Relaxed structures from a DFT study of Ti on N's site in free-standing monolayer h-BN

They can include metastable forms and reference structures, such as a clean host or a free molecule. Learned potentials proposed many of the starting structures, and made any amorphous part.

A slab (B81N80Ti, charge -1), relaxed in HSE06:
162
Lattice="22.4557 0 0 -11.2278 19.4472 0 0 0 16" pbc="T T F"
N 0 14.405 6.748
N 2.496 14.406 6.75
B 1.248 15.126 6.748
N 1.248 16.566 6.749
B 7.479 -0.001 6.828
B 9.978 -0.001 6.778
B 12.478 -0.001 6.773
B 14.978 0 6.817
N 7.481 1.44 6.839
N 9.979 1.44 6.788
N 12.477 1.44 6.786
N 14.975 1.44 6.834
B 8.727 2.158 6.814
B 11.228 2.159 6.789
B 13.729 2.159 6.813
N 8.73 3.6 6.82
N 11.228 3.6 6.798
N 13.726 3.6 6.823
B 9.978 4.319 6.808
B 12.478 4.319 6.811
N 7.482 5.76 6.839
N 9.979 5.761 6.81
N 12.476 5.761 6.815
B 8.729 6.48 6.818
B 11.228 6.481 6.811
B 13.727 6.48 6.829
N 3.74 7.92 6.842
N 6.235 7.921 6.821
N 8.731 7.922 6.81
N 11.228 7.923 6.812
N 13.724 7.923 6.824
N 16.22 7.921 6.843
B -4.985 8.639 6.839
B -2.491 8.638 6.846
B 0 8.637 6.846
B 2.491 8.637 6.831
B 4.985 8.639 6.816
B 7.482 8.642 6.808
B 9.979 8.644 6.811
B 12.477 8.644 6.819
B 14.974 8.642 6.829
N -4.989 10.083 6.816
N -2.494 10.082 6.808
N 0 10.082 6.8
N 2.494 10.082 6.79
N 4.989 10.083 6.789
N 7.484 10.084 6.798
N 9.98 10.085 6.814
N 12.476 10.085 6.823
N 14.971 10.084 6.822
B -6.236 10.805 6.816
B -3.741 10.802 6.803
B -1.247 10.801 6.792
B 1.247 10.801 6.782
B 3.741 10.802 6.779
B 6.236 10.805 6.789
B 8.732 10.807 6.81
B 11.228 10.809 6.828
B 13.724 10.807 6.827
N -6.238 12.246 6.814
N -3.742 12.245 6.788
N -1.247 12.244 6.769
N 1.248 12.244 6.759
N 3.743 12.245 6.763
N 6.238 12.246 6.786
N 8.733 12.247 6.822
N 11.228 12.248 6.85
N 13.723 12.247 6.84
B -7.486 12.971 6.836
B -4.991 12.967 6.801
B -2.495 12.965 6.774
B 0 12.964 6.758
B 2.495 12.965 6.756
B 4.991 12.967 6.774
B 7.486 12.971 6.812
N -4.991 14.407 6.804
N -2.495 14.406 6.767
N 4.991 14.407 6.777
N 7.487 14.41 6.833
B -6.241 15.131 6.842
B -3.744 15.127 6.788
B -1.248 15.126 6.756
B 3.745 15.128 6.766
B 6.241 15.132 6.817
N -3.744 16.567 6.796
N -1.248 16.566 6.757
N 3.744 16.567 6.776
N 6.24 16.569 6.846
B -4.995 17.289 6.842
B -2.498 17.287 6.779
B 0 17.287 6.755
B 2.498 17.287 6.766
B 4.996 17.289 6.822
N -2.497 18.727 6.788
N 0 18.727 6.762
N 2.497 18.727 6.777
N 4.994 18.727 6.846
B 4.979 0.001 6.948
B 17.477 0.001 6.935
B 6.225 2.157 6.899
B 16.231 2.157 6.896
N 6.233 3.599 6.9
N 16.222 3.599 6.904
B 7.477 4.317 6.852
B 14.979 4.317 6.858
N 4.986 5.759 6.901
N 14.973 5.761 6.852
N 17.469 5.76 6.915
B -3.733 6.474 6.915
B 3.733 6.473 6.901
B 6.23 6.477 6.852
B 16.226 6.478 6.868
N -3.74 7.92 6.861
N -1.246 7.92 6.874
N 1.246 7.92 6.866
B 9.981 12.974 6.856
B 12.475 12.974 6.865
N -7.486 14.409 6.856
N 9.981 14.41 6.902
N 12.475 14.41 6.911
B -8.736 15.138 6.91
B 8.736 15.138 6.894
N -6.239 16.569 6.868
B 7.492 17.296 6.934
N -4.993 18.727 6.862
N 4.984 1.439 6.963
N 17.472 1.439 6.956
B 4.977 4.314 6.957
B 17.479 4.314 6.963
N -2.491 5.758 6.974
N 0 5.758 7.021
N 2.491 5.757 6.966
B -1.243 6.473 6.957
B 1.243 6.472 6.951
B 11.228 15.141 6.96
N -8.735 16.572 6.969
N 8.735 16.572 6.955
B -7.491 17.295 6.952
N -7.489 18.729 7.016
N 7.489 18.729 7.002
B 3.723 2.152 7.097
B 18.732 2.152 7.093
N 3.741 3.6 7.07
N 18.715 3.6 7.073
B -2.478 4.309 7.102
B 2.478 4.309 7.099
N 11.228 16.569 7.07
B -9.982 17.308 7.099
B 9.982 17.308 7.092
B 2.486 0.005 7.203
B 19.969 0.005 7.195
B 0 4.311 7.206
N 2.499 1.439 7.284
N 19.957 1.439 7.279
N -1.248 3.604 7.287
N 1.249 3.604 7.287
N -9.978 18.725 7.284
N 9.977 18.725 7.279
B 1.274 2.175 7.693
B 21.181 2.174 7.69
B 11.227 19.418 7.689
Ti -0.002 1.438 9.252

A slab (B81N80Ti, charge -2, net moment 1 μB), relaxed in r2SCAN+rVV10:
162
Lattice="22.4948 0 0 -11.2474 19.4811 0 0 0 16" pbc="T T F"
N -1.25 12.265 6.749
N 1.25 12.265 6.749
B 0 12.987 6.743
N -2.5 14.431 6.748
N 0 14.43 6.736
N 2.5 14.431 6.748
B -1.25 15.152 6.743
B 1.25 15.152 6.743
N -1.25 16.595 6.748
N 1.25 16.595 6.748
B 7.492 -0.001 6.827
B 9.996 -0.001 6.778
B 12.499 -0.001 6.777
B 15.003 -0.001 6.826
N 7.495 1.442 6.842
N 9.997 1.442 6.79
N 12.499 1.442 6.79
N 15.001 1.442 6.841
B 8.743 2.162 6.818
B 11.248 2.163 6.792
B 13.752 2.162 6.817
N 8.746 3.606 6.824
N 11.248 3.607 6.8
N 13.749 3.606 6.823
B 9.995 4.327 6.81
B 12.5 4.327 6.81
N 7.496 5.771 6.844
N 9.997 5.771 6.81
N 12.498 5.771 6.81
N 14.999 5.771 6.843
B 8.745 6.492 6.82
B 11.248 6.492 6.807
B 13.751 6.492 6.82
N -3.746 7.934 6.842
N 3.747 7.934 6.843
N 6.246 7.935 6.825
N 8.747 7.936 6.811
N 11.248 7.937 6.805
N 13.748 7.936 6.81
N 16.249 7.935 6.824
B -4.994 8.655 6.818
B -2.496 8.653 6.828
B 0 8.653 6.835
B 2.496 8.653 6.828
B 4.995 8.655 6.819
B 7.495 8.657 6.811
B 9.997 8.659 6.807
B 12.498 8.659 6.807
B 15 8.657 6.81
N -4.998 10.1 6.791
N -2.498 10.1 6.785
N 0 10.1 6.785
N 2.499 10.1 6.786
N 4.998 10.1 6.792
N 7.498 10.102 6.801
N 9.998 10.102 6.811
N 12.498 10.102 6.81
N 14.997 10.102 6.801
B -6.247 10.824 6.793
B -3.747 10.821 6.779
B -1.249 10.82 6.772
B 1.249 10.82 6.772
B 3.748 10.821 6.779
B 6.247 10.824 6.793
B 8.747 10.826 6.811
B 11.248 10.827 6.82
B 13.748 10.826 6.811
N -6.249 12.267 6.791
N -3.749 12.266 6.763
N 3.749 12.266 6.763
N 6.249 12.267 6.791
N 8.748 12.268 6.825
N 11.248 12.269 6.844
N 13.747 12.268 6.825
B -7.499 12.993 6.818
B -4.999 12.989 6.778
B -2.499 12.987 6.752
B 2.5 12.987 6.752
B 5 12.989 6.778
B 7.499 12.993 6.818
N -7.499 14.434 6.843
N -5 14.432 6.785
N 5 14.432 6.785
N 7.5 14.434 6.842
B -6.251 15.157 6.828
B -3.751 15.154 6.771
B 3.751 15.154 6.771
B 6.252 15.157 6.827
N -3.75 16.596 6.785
N 3.75 16.596 6.784
B -5.003 17.319 6.834
B -2.502 17.317 6.771
B 0 17.317 6.751
B 2.502 17.317 6.771
B 5.004 17.319 6.834
N -2.501 18.759 6.785
N 0 18.759 6.762
N 2.501 18.759 6.784
B 4.989 0 6.949
B 17.506 0.001 6.947
B 6.237 2.161 6.903
B 16.258 2.161 6.902
N 6.245 3.606 6.906
N 16.25 3.606 6.905
B 7.491 4.325 6.857
B 15.004 4.325 6.856
N 4.996 5.77 6.907
N 17.499 5.77 6.906
B -3.74 6.486 6.903
B -1.245 6.485 6.949
B 1.245 6.485 6.949
B 3.741 6.486 6.904
B 6.242 6.489 6.857
B 16.253 6.489 6.856
N -1.248 7.934 6.86
N 1.249 7.934 6.861
B 9.998 12.996 6.857
B 12.497 12.996 6.857
N 9.998 14.434 6.907
N 12.497 14.434 6.907
B -8.751 15.163 6.904
B 8.751 15.163 6.903
N -6.25 16.597 6.86
N 6.25 16.597 6.859
B -7.504 17.325 6.949
B 7.504 17.325 6.948
N -5.002 18.76 6.86
N 5.002 18.76 6.859
N 4.994 1.442 6.966
N 17.501 1.442 6.965
B 4.987 4.322 6.964
B 17.508 4.322 6.962
N -2.496 5.768 6.966
N 0 5.769 7.017
N 2.496 5.768 6.967
B 11.248 15.166 6.964
N -8.749 16.6 6.967
N 8.75 16.6 6.966
N -7.501 18.761 7.017
N 7.502 18.761 7.016
B 3.732 2.156 7.103
B 18.763 2.156 7.101
N 3.748 3.607 7.078
N 18.747 3.607 7.076
B -2.484 4.318 7.101
B 2.484 4.318 7.103
N 11.248 16.596 7.078
B -9.999 17.335 7.102
B 9.999 17.335 7.102
B 2.492 0.004 7.208
B 20.003 0.004 7.207
B 0 4.32 7.208
N 2.505 1.441 7.29
N 19.99 1.441 7.288
N -1.251 3.613 7.288
N 1.251 3.613 7.29
N -9.993 18.755 7.289
N 9.994 18.755 7.289
B 1.286 2.185 7.704
B 21.209 2.185 7.703
B 11.248 19.44 7.704
Ti -0.001 1.444 9.264

A slab (B81N80Ti, charge -2, net moment 3 μB), relaxed in r2SCAN+rVV10:
162
Lattice="22.4948 0 0 -11.2474 19.4811 0 0 0 16" pbc="T T F"
N 13.747 7.937 6.746
N 16.248 7.936 6.737
B -4.995 8.655 6.728
B 14.999 8.658 6.73
N -4.997 10.101 6.703
N -2.497 10.098 6.721
N 12.497 10.103 6.749
N 14.997 10.102 6.714
B -6.247 10.824 6.704
B -3.746 10.82 6.704
B -1.248 10.819 6.732
B 13.747 10.827 6.731
N -6.248 12.267 6.701
N -3.748 12.265 6.695
N -1.248 12.264 6.718
N 13.746 12.27 6.737
B -7.499 12.993 6.726
B -4.998 12.989 6.7
B -2.498 12.986 6.707
B 0.001 12.986 6.738
N -7.498 14.434 6.747
N -4.999 14.432 6.713
N -2.498 14.43 6.713
N 0.001 14.43 6.741
B -6.25 15.158 6.746
B -3.749 15.154 6.723
B -1.249 15.152 6.732
N -1.249 16.595 6.748
B 7.495 0 6.83
B 9.997 -0.001 6.791
B 12.5 -0.001 6.805
N 9.997 1.442 6.806
N 12.497 1.442 6.807
B 8.744 2.163 6.837
B 11.247 2.163 6.805
B 13.75 2.163 6.827
N 8.746 3.607 6.847
N 11.246 3.607 6.803
N 13.747 3.607 6.811
B 9.995 4.327 6.82
B 12.498 4.328 6.797
B 15.001 4.326 6.824
N 9.996 5.772 6.813
N 12.497 5.772 6.782
N 14.997 5.771 6.786
N 17.497 5.77 6.823
B -3.742 6.487 6.814
B 8.744 6.492 6.835
B 11.246 6.493 6.789
B 13.749 6.492 6.769
B 16.252 6.49 6.779
N -3.747 7.934 6.753
N -1.247 7.93 6.803
N 8.746 7.937 6.819
N 11.247 7.937 6.776
B 0.001 8.65 6.808
B -2.495 8.651 6.755
B 2.496 8.651 6.847
B 7.495 8.657 6.831
B 9.996 8.659 6.794
B 12.497 8.66 6.755
N 0.001 10.098 6.764
N 2.499 10.098 6.804
N 4.998 10.099 6.825
N 7.497 10.102 6.819
N 9.997 10.103 6.79
B 1.25 10.819 6.775
B 3.748 10.82 6.809
B 6.247 10.823 6.822
B 8.747 10.826 6.81
B 11.247 10.827 6.775
N 1.251 12.264 6.759
N 3.75 12.266 6.799
N 6.249 12.267 6.825
N 8.748 12.269 6.825
N 11.247 12.27 6.792
B 2.5 12.987 6.781
B 5 12.99 6.821
B 7.499 12.993 6.842
B 9.998 12.996 6.832
B 12.496 12.996 6.779
N 2.501 14.43 6.787
N 5.001 14.433 6.839
N 12.496 14.436 6.818
B -8.749 15.163 6.806
B 1.251 15.152 6.769
B 3.751 15.154 6.824
N -6.249 16.599 6.789
N -3.749 16.596 6.75
N 1.251 16.595 6.78
N 3.751 16.596 6.844
B -5.001 17.32 6.793
B -2.5 17.317 6.76
B 0.001 17.316 6.77
B 2.502 17.317 6.817
N -4.999 18.76 6.844
N -2.499 18.759 6.786
N 0.001 18.759 6.783
N 2.502 18.759 6.827
B 4.994 0.002 6.941
B 15.002 0 6.873
N 7.496 1.442 6.861
N 14.997 1.442 6.866
B 6.24 2.161 6.935
B 16.252 2.163 6.915
N 16.246 3.607 6.881
B 7.491 4.325 6.89
B 17.504 4.324 6.91
N -2.498 5.769 6.878
N 7.496 5.771 6.876
B -1.244 6.48 6.888
B 3.74 6.482 6.946
B 6.241 6.488 6.897
N 1.249 7.931 6.86
N 3.746 7.931 6.877
N 6.246 7.935 6.859
B 4.994 8.653 6.853
N 7.499 14.435 6.879
N 9.998 14.435 6.885
B 6.252 15.159 6.884
B 8.751 15.163 6.924
B 11.248 15.166 6.902
N -8.747 16.599 6.864
N 6.252 16.6 6.932
B -7.502 17.327 6.872
B 5.003 17.32 6.904
N 5.002 18.76 6.927
B 17.505 0.003 7.018
N 4.997 1.441 6.995
N 17.494 1.443 7.008
N 6.246 3.606 6.951
N 18.741 3.61 7.034
B -2.49 4.323 7.027
B 4.987 4.321 7.018
N 0.001 5.763 6.994
N 2.495 5.763 7.006
N 4.996 5.769 6.957
B 1.246 6.481 6.955
N 8.75 16.6 7.012
N 11.248 16.598 7.011
B -9.996 17.332 6.999
B 7.505 17.328 7.02
N -7.498 18.763 6.975
B 18.751 2.162 7.131
N 3.75 3.605 7.141
B 10.002 17.333 7.113
N 7.506 18.766 7.104
B 2.501 0.006 7.183
B 3.736 2.155 7.155
N -1.263 3.621 7.229
B -0.001 4.316 7.206
B 2.481 4.312 7.157
N -9.987 18.75 7.181
B 20.007 0.014 7.299
N 2.511 1.438 7.347
N 1.247 3.603 7.346
N 10.005 18.753 7.343
N 19.974 1.457 7.378
B -11.202 19.432 7.652
B 1.29 2.173 7.792
B 21.185 2.243 7.751
Ti -0.092 1.363 9.305

A slab (B81N80Ti, charge -2, net moment 1 μB), relaxed in HSE06:
162
Lattice="22.4557 0 0 -11.2278 19.4472 0 0 0 16" pbc="T T F"
N -3.743 12.244 6.739
N -1.247 12.244 6.728
N 1.248 12.244 6.745
B -2.495 12.964 6.733
B 0 12.964 6.735
N -2.496 14.405 6.73
N 0 14.405 6.73
B -1.248 15.126 6.736
N -1.248 16.566 6.745
B 7.479 -0.001 6.834
B 9.979 -0.001 6.794
B 12.477 -0.001 6.807
N 9.979 1.44 6.81
N 12.477 1.44 6.82
B 8.728 2.159 6.839
B 11.228 2.159 6.822
N 8.73 3.6 6.848
N 11.228 3.6 6.829
B 9.978 4.319 6.841
B 12.478 4.319 6.842
N 9.98 5.761 6.841
N 12.476 5.761 6.836
B 11.228 6.481 6.839
B 13.726 6.48 6.842
N -3.74 7.919 6.827
N -1.246 7.919 6.841
N 8.732 7.922 6.844
N 11.228 7.923 6.833
N 13.724 7.922 6.824
N 16.22 7.921 6.822
B -4.986 8.639 6.808
B -2.492 8.638 6.81
B 0 8.638 6.822
B 2.492 8.638 6.833
B 4.986 8.64 6.843
B 7.483 8.642 6.847
B 9.98 8.644 6.843
B 12.476 8.644 6.831
B 14.973 8.642 6.817
N -4.989 10.082 6.773
N -2.494 10.081 6.761
N 0 10.082 6.768
N 2.494 10.082 6.789
N 4.989 10.083 6.817
N 7.485 10.084 6.838
N 9.98 10.085 6.844
N 12.476 10.085 6.829
N 14.971 10.084 6.8
B -6.236 10.804 6.785
B -3.741 10.802 6.758
B -1.247 10.801 6.753
B 1.247 10.802 6.768
B 3.741 10.803 6.798
B 6.237 10.805 6.83
B 13.724 10.807 6.822
N -6.238 12.246 6.778
N 3.743 12.244 6.784
N 6.238 12.246 6.83
N 13.723 12.247 6.832
B -7.486 12.97 6.818
B -4.991 12.966 6.762
B 2.495 12.965 6.766
B 4.991 12.967 6.814
N -7.487 14.409 6.84
N -4.991 14.407 6.768
N 2.496 14.405 6.765
N 4.991 14.407 6.823
B -6.24 15.131 6.821
B -3.744 15.127 6.758
B 1.248 15.126 6.754
B 3.744 15.127 6.804
N -3.744 16.567 6.773
N 1.248 16.566 6.763
N 3.744 16.567 6.82
B -4.994 17.289 6.829
B -2.497 17.287 6.77
B 0 17.286 6.764
B 2.497 17.287 6.801
N -2.497 18.727 6.788
N 0 18.727 6.778
N 2.497 18.727 6.816
B 4.98 0 6.949
B 14.976 -0.001 6.868
N 7.481 1.44 6.853
N 14.974 1.439 6.879
B 6.226 2.157 6.915
B 13.728 2.159 6.853
B 16.229 2.157 6.939
N 6.234 3.599 6.922
N 13.725 3.6 6.854
N 16.222 3.599 6.932
B 7.478 4.318 6.882
B 14.978 4.318 6.883
N 4.987 5.759 6.923
N 7.483 5.76 6.872
N 14.973 5.76 6.86
N 17.469 5.759 6.91
B -3.734 6.474 6.898
B -1.243 6.473 6.936
B 1.243 6.473 6.944
B 3.734 6.474 6.915
B 6.231 6.478 6.884
B 8.73 6.48 6.854
B 16.225 6.478 6.865
N 1.246 7.92 6.852
N 3.74 7.92 6.855
N 6.236 7.921 6.853
B 8.732 10.807 6.852
B 11.228 10.808 6.851
N 8.733 12.247 6.866
N 11.228 12.248 6.873
B 7.486 12.97 6.864
B 9.981 12.973 6.897
B 12.475 12.973 6.878
N 7.486 14.409 6.89
N 9.981 14.41 6.947
N 12.475 14.41 6.926
B -8.735 15.137 6.914
B 6.24 15.131 6.876
N -6.24 16.569 6.853
N 6.239 16.568 6.909
B -7.49 17.295 6.95
B 4.994 17.288 6.881
N -4.993 18.727 6.857
N 4.993 18.727 6.905
B 17.475 0 6.994
N 4.984 1.439 6.969
N 17.471 1.439 7.004
B 4.978 4.314 6.976
B 17.478 4.314 6.979
N -2.491 5.757 6.958
N 0 5.758 7.006
N 2.491 5.757 6.968
B 8.735 15.137 6.952
B 11.228 15.14 6.995
N -8.734 16.572 6.975
N 8.735 16.572 7.014
B 7.49 17.294 6.999
N -7.488 18.729 7.017
B 3.724 2.152 7.105
B 18.732 2.153 7.13
N 3.74 3.6 7.08
N 18.715 3.601 7.091
B -2.478 4.31 7.106
B 2.478 4.309 7.104
N 11.229 16.568 7.106
B -9.981 17.307 7.122
B 9.983 17.307 7.142
N 7.488 18.729 7.063
B 2.488 0.005 7.212
B 19.969 0.006 7.245
B 0 4.312 7.204
N 2.499 1.439 7.288
N 19.958 1.441 7.315
N -1.248 3.607 7.292
N 1.248 3.605 7.288
N -9.976 18.724 7.304
N 9.979 18.726 7.323
B 1.275 2.176 7.701
B 21.184 2.181 7.712
B 11.233 19.42 7.719
Ti 0.009 1.452 9.272

A slab (B81N80Ti, net moment 1 μB), relaxed in r2SCAN+rVV10:
162
Lattice="22.4948 0 0 -11.2474 19.4811 0 0 0 16" pbc="T T F"
B -0.007 1.622 7.141
B 1.368 2.196 7.814
B 21.122 2.195 7.832
N 1.282 3.64 8.036
N -1.285 3.64 8.051
B -0.001 4.335 8.095
N 2.556 1.445 8.207
N 19.938 1.445 8.239
B 2.517 4.346 8.274
B 19.977 4.346 8.299
N -0.001 5.771 8.291
N -9.882 18.73 8.305
N 9.883 18.731 8.331
B -8.666 19.467 8.28
B 8.666 19.468 8.313
B 3.788 2.174 8.401
B 18.707 2.174 8.438
N 3.767 3.616 8.394
N 18.728 3.616 8.428
N -2.508 5.782 8.419
N 2.508 5.782 8.397
B -1.251 6.493 8.4
B 1.25 6.493 8.39
N -8.723 16.579 8.449
N 11.248 16.604 8.411
B -9.97 17.304 8.379
B 9.971 17.305 8.395
N -7.434 18.749 8.43
B 5.041 0 8.545
B 5.01 4.335 8.537
B 3.754 6.498 8.516
B 18.741 6.498 8.542
N -1.249 7.933 8.512
N 1.249 7.933 8.504
B 0 8.655 8.545
N 9.996 14.433 8.535
N 12.5 14.433 8.529
B -8.736 15.142 8.523
B 8.736 15.142 8.536
B 11.248 15.159 8.487
N 8.724 16.58 8.471
B -7.47 17.306 8.488
B 7.471 17.307 8.519
N 7.435 18.75 8.468
B 17.455 0 8.585
N 5.024 1.446 8.555
N 17.471 1.447 8.597
B 6.266 2.17 8.649
N 6.257 3.613 8.643
B 17.485 4.335 8.573
N 5.005 5.777 8.566
N 17.491 5.777 8.599
B 6.252 6.497 8.646
N -3.751 7.938 8.6
N 3.751 7.938 8.579
B -2.498 8.655 8.587
B 2.498 8.655 8.574
B 4.999 8.658 8.636
N -2.498 10.096 8.649
N 0 10.096 8.629
N 2.498 10.096 8.641
N 8.747 12.268 8.635
N 11.248 12.269 8.617
N 13.748 12.268 8.635
B -7.493 12.983 8.636
B 7.494 12.983 8.64
B 9.997 12.991 8.596
B 12.498 12.991 8.594
N -7.488 14.423 8.596
N 7.489 14.424 8.609
B -6.237 15.144 8.629
B 6.238 15.144 8.648
N -6.228 16.586 8.598
N 6.229 16.586 8.627
B 7.516 0.001 8.738
N 7.51 1.445 8.738
B 16.23 2.17 8.689
N 16.239 3.613 8.681
B 7.503 4.334 8.712
B 14.992 4.334 8.744
N 7.501 5.776 8.703
N 14.994 5.777 8.732
B 8.75 6.498 8.737
B 16.243 6.497 8.675
N 6.25 7.939 8.66
N 8.749 7.941 8.719
N 11.247 7.941 8.745
N 13.746 7.941 8.735
N 16.245 7.939 8.685
B -4.999 8.658 8.656
B 7.499 8.661 8.688
B 9.998 8.663 8.719
B 12.497 8.663 8.726
B 14.996 8.661 8.706
N -4.998 10.1 8.678
N 4.998 10.099 8.665
N 7.498 10.103 8.68
N 9.998 10.105 8.686
N 12.497 10.105 8.691
N 14.996 10.103 8.692
B -6.247 10.821 8.683
B -3.747 10.818 8.68
B -1.248 10.817 8.667
B 1.249 10.817 8.663
B 3.747 10.818 8.672
B 6.247 10.821 8.675
B 8.748 10.825 8.668
B 11.248 10.827 8.667
B 13.747 10.825 8.674
N -6.245 12.262 8.675
N -3.745 12.26 8.708
N -1.248 12.259 8.722
N 1.248 12.259 8.722
N 3.746 12.26 8.708
N 6.245 12.262 8.675
B -4.994 12.982 8.693
B -2.496 12.981 8.732
B 0 12.981 8.746
B 2.497 12.981 8.735
B 4.994 12.982 8.697
N -4.991 14.424 8.691
N 4.991 14.424 8.705
B -3.742 15.146 8.733
B 3.743 15.146 8.748
N -3.738 16.589 8.739
B -4.982 17.312 8.665
B 4.983 17.312 8.696
N -4.971 18.756 8.658
N 4.972 18.757 8.696
B 10.002 0.001 8.839
B 14.979 0.001 8.771
Ti 0.005 0.45 8.751
N 10.001 1.445 8.839
N 14.985 1.445 8.773
B 8.754 2.169 8.79
B 11.247 2.168 8.847
B 13.74 2.169 8.815
N 8.751 3.612 8.779
N 11.247 3.612 8.833
N 13.744 3.612 8.804
B 9.999 4.334 8.801
B 12.496 4.334 8.814
N 9.998 5.777 8.779
N 12.496 5.777 8.79
B 11.247 6.499 8.775
B 13.745 6.498 8.756
N -2.495 14.424 8.762
N 0 14.424 8.79
N 2.495 14.424 8.771
B -1.247 15.146 8.794
B 1.248 15.146 8.8
N -1.247 16.59 8.821
N 1.247 16.59 8.83
N 3.739 16.589 8.763
B -2.492 17.313 8.791
B 0 17.314 8.841
B 2.493 17.313 8.811
N -2.489 18.758 8.803
N 2.489 18.757 8.827
B 12.492 0.001 8.852
N 12.494 1.445 8.853
N 0 18.758 8.859

A slab (B81N80Ti, net moment 1 μB), relaxed in HSE06:
162
Lattice="22.4557 0 0 -11.2278 19.4472 0 0 0 16" pbc="T T F"
B 0.002 1.582 7.197
B 1.369 2.187 7.873
B 21.088 2.187 7.868
N -1.283 3.63 8.042
N 1.283 3.63 8.046
B 0 4.323 8.081
N 0 5.76 8.25
N 2.55 1.443 8.277
N 19.906 1.443 8.269
B 2.515 4.339 8.272
B 19.941 4.339 8.268
B -1.248 6.482 8.342
B 1.249 6.482 8.344
B 8.652 19.433 8.346
B 3.782 2.172 8.434
B 18.674 2.172 8.427
N 3.761 3.611 8.404
N 18.695 3.611 8.398
N -2.504 5.773 8.364
N 2.504 5.773 8.367
N -1.247 7.92 8.435
N 1.247 7.92 8.436
B -9.953 17.277 8.441
B 9.953 17.276 8.436
N -9.864 18.7 8.406
N 9.864 18.7 8.397
B -8.652 19.433 8.356
B 17.423 0.001 8.549
B 5.002 4.33 8.522
B 17.453 4.33 8.517
N 4.997 5.769 8.533
N 17.459 5.769 8.529
B 3.749 6.488 8.476
B 18.707 6.488 8.473
N -3.745 7.926 8.518
N 3.745 7.926 8.519
B -2.494 8.641 8.501
B 0 8.64 8.464
B 2.494 8.641 8.502
N 0 10.079 8.533
N 9.978 14.409 8.524
N 12.478 14.409 8.526
B -8.721 15.117 8.524
B 8.721 15.117 8.52
B 11.228 15.135 8.499
N -8.708 16.552 8.481
N 8.708 16.552 8.475
N 11.228 16.577 8.456
B -7.458 17.277 8.511
B 7.457 17.277 8.503
N -7.421 18.718 8.471
N 7.421 18.718 8.462
B 5.033 0.001 8.558
N 5.017 1.446 8.57
N 17.439 1.445 8.562
B 6.257 2.168 8.633
B 16.199 2.168 8.627
N 6.247 3.608 8.619
N 16.209 3.608 8.614
N 14.967 5.768 8.648
B 6.242 6.488 8.598
B 16.214 6.488 8.595
N 6.24 7.927 8.601
N 16.216 7.927 8.599
B -4.991 8.645 8.57
B 4.991 8.645 8.571
B 7.487 8.647 8.625
B 14.969 8.647 8.624
N -4.989 10.083 8.589
N -2.493 10.08 8.553
N 2.494 10.08 8.553
N 4.989 10.083 8.589
N 7.485 10.087 8.614
N 9.981 10.089 8.625
N 12.475 10.089 8.625
N 14.97 10.087 8.614
B -6.236 10.803 8.604
B -3.74 10.8 8.586
B -1.246 10.799 8.565
B 1.247 10.799 8.565
B 3.74 10.8 8.586
B 6.236 10.803 8.603
B 8.733 10.808 8.609
B 11.228 10.81 8.611
B 13.723 10.808 8.61
N -6.233 12.242 8.604
N -3.738 12.239 8.614
N -1.246 12.239 8.613
N 1.246 12.239 8.612
N 3.739 12.239 8.613
N 6.233 12.242 8.603
N 8.732 12.247 8.585
N 11.228 12.249 8.579
N 13.724 12.247 8.587
B -7.48 12.961 8.587
B -4.985 12.959 8.615
B -2.492 12.959 8.63
B 0 12.959 8.633
B 2.492 12.959 8.629
B 4.985 12.959 8.613
B 7.48 12.961 8.585
B 9.98 12.969 8.563
B 12.476 12.969 8.564
N -7.474 14.399 8.568
N -4.981 14.399 8.626
N 4.981 14.399 8.622
N 7.474 14.399 8.564
B -6.226 15.118 8.593
B 6.226 15.118 8.588
N -6.216 16.557 8.584
N 6.216 16.557 8.577
B -4.972 17.282 8.631
B 4.972 17.282 8.625
N -4.96 18.724 8.636
N 4.96 18.724 8.629
B 7.505 0.002 8.691
B 9.986 0.002 8.749
B 12.47 0.002 8.747
B 14.951 0.002 8.685
N 7.499 1.444 8.696
N 14.957 1.444 8.691
B 8.741 2.167 8.727
B 13.715 2.167 8.723
N 8.737 3.607 8.717
N 11.228 3.607 8.745
N 13.719 3.607 8.715
B 7.492 4.329 8.666
B 9.983 4.329 8.726
B 12.473 4.329 8.725
B 14.964 4.329 8.663
N 7.489 5.768 8.651
N 9.982 5.769 8.705
N 12.474 5.769 8.704
B 8.735 6.489 8.672
B 11.228 6.489 8.696
B 13.721 6.489 8.671
N 8.734 7.929 8.653
N 11.228 7.929 8.67
N 13.722 7.928 8.652
B 9.981 8.649 8.651
B 12.475 8.649 8.651
N -2.49 14.399 8.662
N 0 14.399 8.673
N 2.49 14.399 8.66
B -3.735 15.12 8.654
B -1.245 15.121 8.685
B 1.245 15.121 8.684
B 3.735 15.12 8.651
N -3.73 16.561 8.672
N -1.243 16.561 8.716
N 1.244 16.561 8.715
N 3.73 16.561 8.667
B -2.487 17.284 8.708
B 0 17.284 8.731
B 2.487 17.284 8.704
N -2.483 18.725 8.727
N 2.483 18.725 8.724
Ti -0.002 0.458 8.803
N 9.985 1.444 8.755
N 12.471 1.443 8.753
B 11.228 2.166 8.755
N 0 18.726 8.753
